Relaxed structures: LaSc2S4I

One point defect at a time was put into LaSc2S4I: S vacancy; Sc vacancy. The perfect cell has 32 atoms. Its lattice was held, and the atoms relaxed.

LaSc2S4I (P4/mmm), relaxed in r2SCAN:
{"group": "P4/mmm", "cell": {"a": 4.824, "c": 10.585}, "sites": [["I", "1a", 0, 0, 0], ["La", "1d", 0.5, 0.5, 0.5], ["S", "4i", 0, 0.5, 0.3334], ["Sc", "2g", 0, 0, 0.267]]}

A neutral S vacancy in LaSc2S4I (P4/mmm), 32-atom cell, relaxed in r2SCAN:
{"group": "Imm2", "cell": {"a": 9.647, "b": 9.647, "c": 21.169}, "sites": [["I", "4c", 0.217, 0.5, 0.2492], ["I", "4c", 0.2499, 0.5, 0.7493], ["La", "4d", 0, 0.2254, 0.512], ["La", "4d", 0, 0.2538, 0.9993], ["S", "2a", 0, 0, 0.078], ["S", "2a", 0, 0, 0.4202], ["S", "2a", 0, 0, 0.5998], ["S", "2a", 0, 0, 0.9127], ["S", "2b", 0, 0.5, 0.0786], ["S", "2b", 0, 0.5, 0.5675], ["S", "2b", 0, 0.5, 0.9103], ["S", "8e", 0.2275, 0.2651, 0.4168], ["S", "8e", 0.2449, 0.2501, 0.0857], ["Sc", "4c", 0.232, 0, 0.878], ["Sc", "4c", 0.2433, 0.5, 0.115], ["Sc", "4c", 0.2457, 0, 0.3868], ["Sc", "4c", 0.2497, 0.5, 0.6133]]}

A neutral S vacancy in LaSc2S4I (P4/mmm), 32-atom cell, relaxed in PBEsol:
{"group": "Imm2", "cell": {"a": 9.551, "b": 9.551, "c": 20.868}, "sites": [["I", "4c", 0.2124, 0, 0.2497], ["I", "4c", 0.2478, 0, 0.7491], ["La", "4d", 0, 0.2463, 0.9986], ["La", "4d", 0, 0.2762, 0.5123], ["S", "2a", 0, 0, 0.0779], ["S", "2a", 0, 0, 0.5656], ["S", "2a", 0, 0, 0.9099], ["S", "2b", 0, 0.5, 0.0775], ["S", "2b", 0, 0.5, 0.4198], ["S", "2b", 0, 0.5, 0.6012], ["S", "2b", 0, 0.5, 0.9128], ["S", "8e", 0.2287, 0.2371, 0.4175], ["S", "8e", 0.2445, 0.2496, 0.0854], ["Sc", "4c", 0.2341, 0.5, 0.8792], ["Sc", "4c", 0.2429, 0, 0.115], ["Sc", "4c", 0.2463, 0.5, 0.3869], ["Sc", "4c", 0.2491, 0, 0.6124]]}

A neutral Sc vacancy in LaSc2S4I (P4/mmm), 32-atom cell, spin-polarized, relaxed in r2SCAN:
{"group": "I4mm", "cell": {"a": 9.647, "c": 21.169}, "sites": [["I", "2a", 0, 0, 0.4989], ["I", "2a", 0, 0, 0.9953], ["I", "4b", 0, 0.5, 0.498], ["La", "8c", 0.2443, 0.2443, 0.2528], ["S", "8d", 0, 0.2462, 0.6621], ["S", "8d", 0, 0.2484, 0.3373], ["S", "8d", 0, 0.252, 0.8304], ["S", "8d", 0, 0.2614, 0.1703], ["Sc", "2a", 0, 0, 0.3688], ["Sc", "2a", 0, 0, 0.6294], ["Sc", "2a", 0, 0, 0.8691], ["Sc", "4b", 0, 0.5, 0.1318], ["Sc", "4b", 0, 0.5, 0.3668]]}

A neutral Sc vacancy in LaSc2S4I (P4/mmm), 32-atom cell, spin-polarized, relaxed in PBEsol:
{"group": "I4mm", "cell": {"a": 9.551, "c": 20.868}, "sites": [["I", "2a", 0, 0, 0.4996], ["I", "2a", 0, 0, 0.996], ["I", "4b", 0, 0.5, 0.4986], ["La", "8c", 0.2448, 0.2448, 0.2516], ["S", "8d", 0, 0.2472, 0.6637], ["S", "8d", 0, 0.2486, 0.3364], ["S", "8d", 0, 0.2517, 0.8304], ["S", "8d", 0, 0.2578, 0.1695], ["Sc", "2a", 0, 0, 0.3683], ["Sc", "2a", 0, 0, 0.631], ["Sc", "2a", 0, 0, 0.8689], ["Sc", "4b", 0, 0.5, 0.1329], ["Sc", "4b", 0, 0.5, 0.3667]]}
